Relaxed structures from a DFT study of CHCHCHC adsorbed on Co/Si-terminated CoSi(100)

They can include metastable forms and reference structures, such as a clean host or a free molecule. Learned potentials proposed many of the starting structures, and made any amorphous part.

A slab (C4Co48H3Si48), relaxed in rev-vdW-DF2 with the first 48 atoms held:
103
Lattice="12.4992 0 0 -3.1248 9.3744 0 0 0 25" pbc="T T F"
Co 0 2.219 6
Co 6.25 2.219 6
Co 3.125 5.344 6
Co 9.374 5.344 6
Co 0 8.469 6
Co 6.25 8.469 6
Si 0.983 0 6.055
Si 7.232 0 6.055
Si 4.107 3.125 6.055
Si 10.357 3.125 6.055
Si 0.983 6.25 6.055
Si 7.232 6.25 6.055
Si 4.687 0.58 6.874
Si 10.937 0.58 6.874
Co 2.468 1.562 6.929
Co 8.718 1.562 6.929
Si 1.562 3.704 6.874
Si 7.812 3.704 6.874
Co -0.657 4.687 6.929
Co 5.593 4.687 6.929
Si -1.562 6.829 6.874
Si 4.687 6.829 6.874
Co 2.468 7.812 6.929
Co 8.718 7.812 6.929
Co 4.687 2.468 8.21
Co 10.937 2.468 8.21
Co 1.562 5.593 8.21
Co 7.812 5.593 8.21
Co -1.562 8.718 8.21
Co 4.687 8.718 8.21
Si 0.58 1.562 8.264
Si 6.829 1.562 8.264
Si 3.704 4.687 8.264
Si 9.954 4.687 8.264
Si 0.58 7.812 8.264
Si 6.829 7.812 8.264
Co 5.344 0 9.139
Co 11.594 0 9.139
Si 3.125 0.983 9.084
Si 9.374 0.983 9.084
Co 2.219 3.125 9.139
Co 8.469 3.125 9.139
Si 0 4.107 9.084
Si 6.25 4.107 9.084
Co -0.906 6.25 9.139
Co 5.344 6.25 9.139
Si 3.125 7.232 9.084
Si 9.374 7.232 9.084
Co 0.016 2.21 10.426
Co 6.259 2.223 10.428
Co 3.136 5.335 10.425
Co 9.378 5.347 10.436
Co 0.011 8.465 10.419
Co 6.256 8.469 10.41
Si 7.228 0.01 10.474
Si 4.107 3.124 10.5
Si 10.361 3.122 10.485
Si 0.984 6.248 10.493
Si 7.235 6.244 10.498
Si -2.144 9.365 10.502
Si 4.691 0.565 11.302
Si 10.953 0.581 11.306
Co 2.485 1.533 11.316
Co 8.733 1.551 11.299
Si 1.573 3.691 11.301
Si 7.814 3.708 11.309
Co -0.633 4.653 11.3
Si -1.549 6.819 11.299
Si 4.682 6.818 11.294
Co 2.479 7.784 11.304
Co 5.61 4.666 11.362
Co 8.741 7.784 11.362
Co 4.711 2.467 12.628
Co 10.986 2.49 12.605
Co 1.624 5.618 12.611
Co -1.539 8.714 12.617
Co 4.709 8.757 12.58
Co 7.854 5.609 12.68
Si 6.819 7.912 12.673
Si 0.595 1.516 12.84
Si 6.881 1.511 12.846
Si 3.737 4.696 12.831
Si 10.007 4.683 12.82
Si 0.604 7.803 12.858
Co 2.207 3.071 13.401
Co 8.488 3.086 13.401
Co -0.881 6.183 13.386
Co 5.391 6.323 13.443
Co 2.204 9.32 13.41
Si 3.196 0.919 13.47
Si 9.436 0.984 13.499
Si 6.302 3.862 13.483
Si 0.105 4.059 13.455
Si 3.22 7.223 13.476
Co 8.38 9.348 13.511
Si 9.487 7.131 13.593
C 6.856 5.382 14.326
C 8.63 7.857 15.094
C 6.699 6.221 15.447
H 9.22 8.562 15.702
C 7.501 7.351 15.762
H 5.986 5.92 16.222
H 7.212 7.868 16.685

A slab (C4Co48H3Si48), relaxed in rev-vdW-DF2 with the first 48 atoms held:
103
Lattice="12.4992 0 0 -3.1248 9.3744 0 0 0 25" pbc="T T F"
Co 0 2.219 6
Co 6.25 2.219 6
Co 3.125 5.344 6
Co 9.374 5.344 6
Co 0 8.469 6
Co 6.25 8.469 6
Si 0.983 0 6.055
Si 7.232 0 6.055
Si 4.107 3.125 6.055
Si 10.357 3.125 6.055
Si 0.983 6.25 6.055
Si 7.232 6.25 6.055
Si 4.687 0.58 6.874
Si 10.937 0.58 6.874
Co 2.468 1.562 6.929
Co 8.718 1.562 6.929
Si 1.562 3.704 6.874
Si 7.812 3.704 6.874
Co -0.657 4.687 6.929
Co 5.593 4.687 6.929
Si -1.562 6.829 6.874
Si 4.687 6.829 6.874
Co 2.468 7.812 6.929
Co 8.718 7.812 6.929
Co 4.687 2.468 8.21
Co 10.937 2.468 8.21
Co 1.562 5.593 8.21
Co 7.812 5.593 8.21
Co -1.562 8.718 8.21
Co 4.687 8.718 8.21
Si 0.58 1.562 8.264
Si 6.829 1.562 8.264
Si 3.704 4.687 8.264
Si 9.954 4.687 8.264
Si 0.58 7.812 8.264
Si 6.829 7.812 8.264
Co 5.344 0 9.139
Co 11.594 0 9.139
Si 3.125 0.983 9.084
Si 9.374 0.983 9.084
Co 2.219 3.125 9.139
Co 8.469 3.125 9.139
Si 0 4.107 9.084
Si 6.25 4.107 9.084
Co -0.906 6.25 9.139
Co 5.344 6.25 9.139
Si 3.125 7.232 9.084
Si 9.374 7.232 9.084
Co 0.019 2.219 10.412
Co 6.259 2.223 10.411
Co 3.14 5.341 10.43
Co 0.005 8.459 10.416
Co 6.259 8.462 10.426
Si 0.99 0.006 10.468
Si 4.112 3.141 10.491
Si 10.363 3.113 10.456
Co 9.368 5.33 10.46
Si 0.981 6.249 10.489
Si 7.236 6.241 10.541
Si 4.106 9.37 10.485
Si 4.678 0.564 11.29
Si 10.932 0.573 11.277
Co 8.727 1.54 11.312
Co 2.486 1.551 11.292
Si 1.568 3.707 11.296
Si 7.813 3.681 11.348
Co -0.642 4.668 11.293
Co 5.639 4.663 11.342
Si -1.581 6.826 11.332
Si 4.69 6.825 11.295
Co 2.473 7.785 11.302
Co 8.727 7.804 11.326
Co 4.72 2.487 12.587
Co 10.981 2.476 12.578
Co 1.592 5.617 12.615
Co 4.727 8.738 12.603
Co -1.468 8.799 12.583
Si 10.03 4.532 12.738
Si 6.827 1.517 12.768
Si 0.623 1.6 12.815
Co 7.87 5.518 12.775
Si 0.595 7.771 12.835
Si 3.721 4.702 12.862
Si 6.878 7.832 12.872
Co 11.549 0.093 13.416
Co 2.22 3.09 13.398
Co 5.318 6.248 13.389
Co 2.19 9.315 13.397
Si 9.449 0.915 13.488
Si 3.225 0.967 13.466
Co 8.487 2.929 13.481
Si 0.1 4.064 13.481
Co -0.93 6.181 13.46
Si 3.211 7.209 13.462
Si 6.139 4.083 13.601
Si 9.511 7.605 13.578
C 9.518 5.853 14.06
C 8.464 5.348 14.859
C 7.121 3.272 14.975
C 8.347 3.918 15.248
H 6.771 2.401 15.537
H 7.895 6.062 15.475
H 9.004 3.565 16.055

A slab (C4Co48H3Si48), relaxed in rev-vdW-DF2 with the first 48 atoms held:
103
Lattice="12.4992 0 0 -3.1248 9.3744 0 0 0 25" pbc="T T F"
Co 0 2.219 6
Co 6.25 2.219 6
Co 3.125 5.344 6
Co 9.374 5.344 6
Co 0 8.469 6
Co 6.25 8.469 6
Si 0.983 0 6.055
Si 7.232 0 6.055
Si 4.107 3.125 6.055
Si 10.357 3.125 6.055
Si 0.983 6.25 6.055
Si 7.232 6.25 6.055
Si 4.687 0.58 6.874
Si 10.937 0.58 6.874
Co 2.468 1.562 6.929
Co 8.718 1.562 6.929
Si 1.562 3.704 6.874
Si 7.812 3.704 6.874
Co -0.657 4.687 6.929
Co 5.593 4.687 6.929
Si -1.562 6.829 6.874
Si 4.687 6.829 6.874
Co 2.468 7.812 6.929
Co 8.718 7.812 6.929
Co 4.687 2.468 8.21
Co 10.937 2.468 8.21
Co 1.562 5.593 8.21
Co 7.812 5.593 8.21
Co -1.562 8.718 8.21
Co 4.687 8.718 8.21
Si 0.58 1.562 8.264
Si 6.829 1.562 8.264
Si 3.704 4.687 8.264
Si 9.954 4.687 8.264
Si 0.58 7.812 8.264
Si 6.829 7.812 8.264
Co 5.344 0 9.139
Co 11.594 0 9.139
Si 3.125 0.983 9.084
Si 9.374 0.983 9.084
Co 2.219 3.125 9.139
Co 8.469 3.125 9.139
Si 0 4.107 9.084
Si 6.25 4.107 9.084
Co -0.906 6.25 9.139
Co 5.344 6.25 9.139
Si 3.125 7.232 9.084
Si 9.374 7.232 9.084
Co 0.015 2.204 10.42
Co 6.262 2.216 10.43
Co 3.124 5.338 10.425
Co 9.385 5.351 10.428
Co 0.026 8.458 10.412
Co 6.257 8.472 10.418
Si -2.123 9.343 10.442
Si 7.235 0.01 10.504
Si 4.108 3.13 10.492
Si 10.361 3.133 10.499
Si 0.983 6.246 10.496
Si 7.229 6.261 10.498
Si 10.918 0.549 11.334
Si 4.7 0.575 11.299
Co 2.509 1.536 11.273
Co 8.739 1.553 11.329
Si 1.538 3.7 11.318
Si 7.806 3.717 11.287
Co -0.646 4.672 11.331
Co 5.59 4.669 11.307
Si -1.559 6.817 11.295
Si 4.682 6.825 11.299
Co 2.488 7.788 11.308
Co 8.718 7.819 11.343
Si 0.629 1.421 12.599
Co 10.988 2.417 12.602
Co 4.705 2.494 12.624
Co 1.604 5.619 12.627
Co 7.85 5.636 12.613
Co -1.513 8.723 12.574
Co 4.753 8.756 12.614
Si 0.62 7.816 12.837
Si 6.861 7.802 12.835
Si 6.851 1.577 12.871
Si 3.698 4.649 12.868
Si 9.992 4.711 12.869
Co 2.116 3.039 13.428
Co 8.435 3.155 13.382
Co 5.317 6.204 13.396
Co -0.942 6.292 13.437
Co 2.22 9.334 13.398
Si 3.213 0.928 13.459
Si 6.322 4.095 13.458
Si 3.228 7.209 13.463
Si 9.465 7.173 13.512
Si 9.36 1.079 13.579
Si 0.028 4.309 13.622
Co 8.545 9.242 13.613
C 0.028 2.508 14.062
C 10.219 0.284 15.018
C -0.011 1.512 15.129
H 6.565 8.85 15.536
C 11.485 0.621 15.581
H 0.929 1.397 15.685
H 11.807 0.008 16.431

A slab (C4Co48H3Si48), relaxed in rev-vdW-DF2 with the first 48 atoms held:
103
Lattice="12.4992 0 0 -3.1248 9.3744 0 0 0 25" pbc="T T F"
Co 0 2.219 6
Co 6.25 2.219 6
Co 3.125 5.344 6
Co 9.374 5.344 6
Co 0 8.469 6
Co 6.25 8.469 6
Si 0.983 0 6.055
Si 7.232 0 6.055
Si 4.107 3.125 6.055
Si 10.357 3.125 6.055
Si 0.983 6.25 6.055
Si 7.232 6.25 6.055
Si 4.687 0.58 6.874
Si 10.937 0.58 6.874
Co 2.468 1.562 6.929
Co 8.718 1.562 6.929
Si 1.562 3.704 6.874
Si 7.812 3.704 6.874
Co -0.657 4.687 6.929
Co 5.593 4.687 6.929
Si -1.562 6.829 6.874
Si 4.687 6.829 6.874
Co 2.468 7.812 6.929
Co 8.718 7.812 6.929
Co 4.687 2.468 8.21
Co 10.937 2.468 8.21
Co 1.562 5.593 8.21
Co 7.812 5.593 8.21
Co -1.562 8.718 8.21
Co 4.687 8.718 8.21
Si 0.58 1.562 8.264
Si 6.829 1.562 8.264
Si 3.704 4.687 8.264
Si 9.954 4.687 8.264
Si 0.58 7.812 8.264
Si 6.829 7.812 8.264
Co 5.344 0 9.139
Co 11.594 0 9.139
Si 3.125 0.983 9.084
Si 9.374 0.983 9.084
Co 2.219 3.125 9.139
Co 8.469 3.125 9.139
Si 0 4.107 9.084
Si 6.25 4.107 9.084
Co -0.906 6.25 9.139
Co 5.344 6.25 9.139
Si 3.125 7.232 9.084
Si 9.374 7.232 9.084
Co 0.024 2.216 10.412
Co 6.254 2.22 10.416
Co 3.136 5.341 10.431
Co 9.39 5.332 10.425
Co 0.003 8.465 10.425
Co 6.262 8.465 10.423
Si 0.987 0.002 10.487
Si 7.229 0.001 10.489
Si 4.111 3.135 10.506
Si 10.37 3.108 10.451
Si 0.98 6.253 10.493
Si 7.239 6.251 10.504
Si 4.683 0.577 11.301
Si 10.937 0.574 11.284
Co 2.49 1.546 11.306
Co 8.724 1.545 11.311
Si 1.57 3.705 11.302
Si 7.802 3.659 11.338
Co -0.629 4.668 11.288
Co 5.619 4.67 11.335
Si -1.587 6.824 11.33
Si 4.688 6.832 11.29
Co 2.467 7.79 11.308
Co 8.732 7.803 11.328
Co 4.754 2.509 12.624
Co 10.981 2.484 12.573
Co 7.865 5.537 12.604
Co 1.585 5.62 12.624
Co 4.728 8.747 12.601
Co -1.501 8.768 12.613
Si 9.986 4.555 12.668
Si 6.852 1.536 12.815
Si 0.619 1.587 12.831
Si 3.731 4.7 12.867
Si 0.581 7.775 12.862
Si 6.877 7.826 12.866
Co 11.56 0.062 13.418
Co 2.22 3.091 13.402
Co -0.984 6.174 13.439
Co 5.324 6.263 13.385
Co 2.196 9.323 13.398
Si 9.465 0.913 13.488
Si 3.231 0.968 13.467
Co 8.508 2.938 13.545
Si 0.081 4.064 13.477
Si 3.208 7.212 13.46
Si 6.263 4.176 13.603
Si 9.441 7.491 13.596
C 9.376 5.722 14.095
C 7.227 3.402 15
C 9.268 4.988 15.322
H 6.746 2.579 15.543
C 8.446 3.877 15.6
H 9.975 5.249 16.121
H 8.737 3.339 16.51

A slab (C4Co48H3Si48), relaxed in rev-vdW-DF2 with the first 48 atoms held:
103
Lattice="12.4992 0 0 -3.1248 9.3744 0 0 0 25" pbc="T T F"
Co 0 2.219 6
Co 6.25 2.219 6
Co 3.125 5.344 6
Co 9.374 5.344 6
Co 0 8.469 6
Co 6.25 8.469 6
Si 0.983 0 6.055
Si 7.232 0 6.055
Si 4.107 3.125 6.055
Si 10.357 3.125 6.055
Si 0.983 6.25 6.055
Si 7.232 6.25 6.055
Si 4.687 0.58 6.874
Si 10.937 0.58 6.874
Co 2.468 1.562 6.929
Co 8.718 1.562 6.929
Si 1.562 3.704 6.874
Si 7.812 3.704 6.874
Co -0.657 4.687 6.929
Co 5.593 4.687 6.929
Si -1.562 6.829 6.874
Si 4.687 6.829 6.874
Co 2.468 7.812 6.929
Co 8.718 7.812 6.929
Co 4.687 2.468 8.21
Co 10.937 2.468 8.21
Co 1.562 5.593 8.21
Co 7.812 5.593 8.21
Co -1.562 8.718 8.21
Co 4.687 8.718 8.21
Si 0.58 1.562 8.264
Si 6.829 1.562 8.264
Si 3.704 4.687 8.264
Si 9.954 4.687 8.264
Si 0.58 7.812 8.264
Si 6.829 7.812 8.264
Co 5.344 0 9.139
Co 11.594 0 9.139
Si 3.125 0.983 9.084
Si 9.374 0.983 9.084
Co 2.219 3.125 9.139
Co 8.469 3.125 9.139
Si 0 4.107 9.084
Si 6.25 4.107 9.084
Co -0.906 6.25 9.139
Co 5.344 6.25 9.139
Si 3.125 7.232 9.084
Si 9.374 7.232 9.084
Co 0.005 2.214 10.426
Co 6.268 2.207 10.427
Co 3.124 5.337 10.404
Co 9.384 5.338 10.428
Co 0.02 8.49 10.429
Co 6.263 8.458 10.423
Si 0.989 0.016 10.502
Si 4.113 3.111 10.495
Si 10.355 3.123 10.498
Si 7.236 6.242 10.502
Si 0.972 6.263 10.476
Si 4.111 9.371 10.495
Si 4.703 0.585 11.301
Si 10.943 0.561 11.302
Co 8.747 1.526 11.311
Si 1.531 3.689 11.329
Si 7.827 3.689 11.298
Co -0.654 4.677 11.309
Co 5.642 4.66 11.29
Si -1.566 6.832 11.3
Si 4.707 6.815 11.294
Co 2.48 7.79 11.298
Co 8.727 7.782 11.314
Co 2.47 1.578 11.4
Co 4.743 2.522 12.63
Co 10.987 2.49 12.619
Si 3.646 4.741 12.618
Co 1.565 5.621 12.588
Co 7.843 5.595 12.638
Co -1.512 8.741 12.603
Co 4.73 8.697 12.606
Si 6.891 1.532 12.844
Si 0.602 1.565 12.828
Si 9.979 4.683 12.859
Si 6.837 7.743 12.872
Si 0.609 7.818 12.86
Co 8.485 3.052 13.407
Co 5.252 6.105 13.45
Co -0.93 6.231 13.418
Co 2.261 9.321 13.381
Co 8.451 9.316 13.402
Si 9.473 0.918 13.466
Si 0.02 4.128 13.496
Si 3.173 7.191 13.467
Si 9.461 7.207 13.472
Si 3.3 0.893 13.55
Co 2.137 3.195 13.63
Si 6.413 4.013 13.55
C 4.608 3.995 14.139
C 2.471 1.678 15.017
C 3.627 3.952 15.206
H 1.647 1.121 15.482
C 2.759 2.92 15.642
H 3.507 4.886 15.768
H 2.132 3.199 16.497
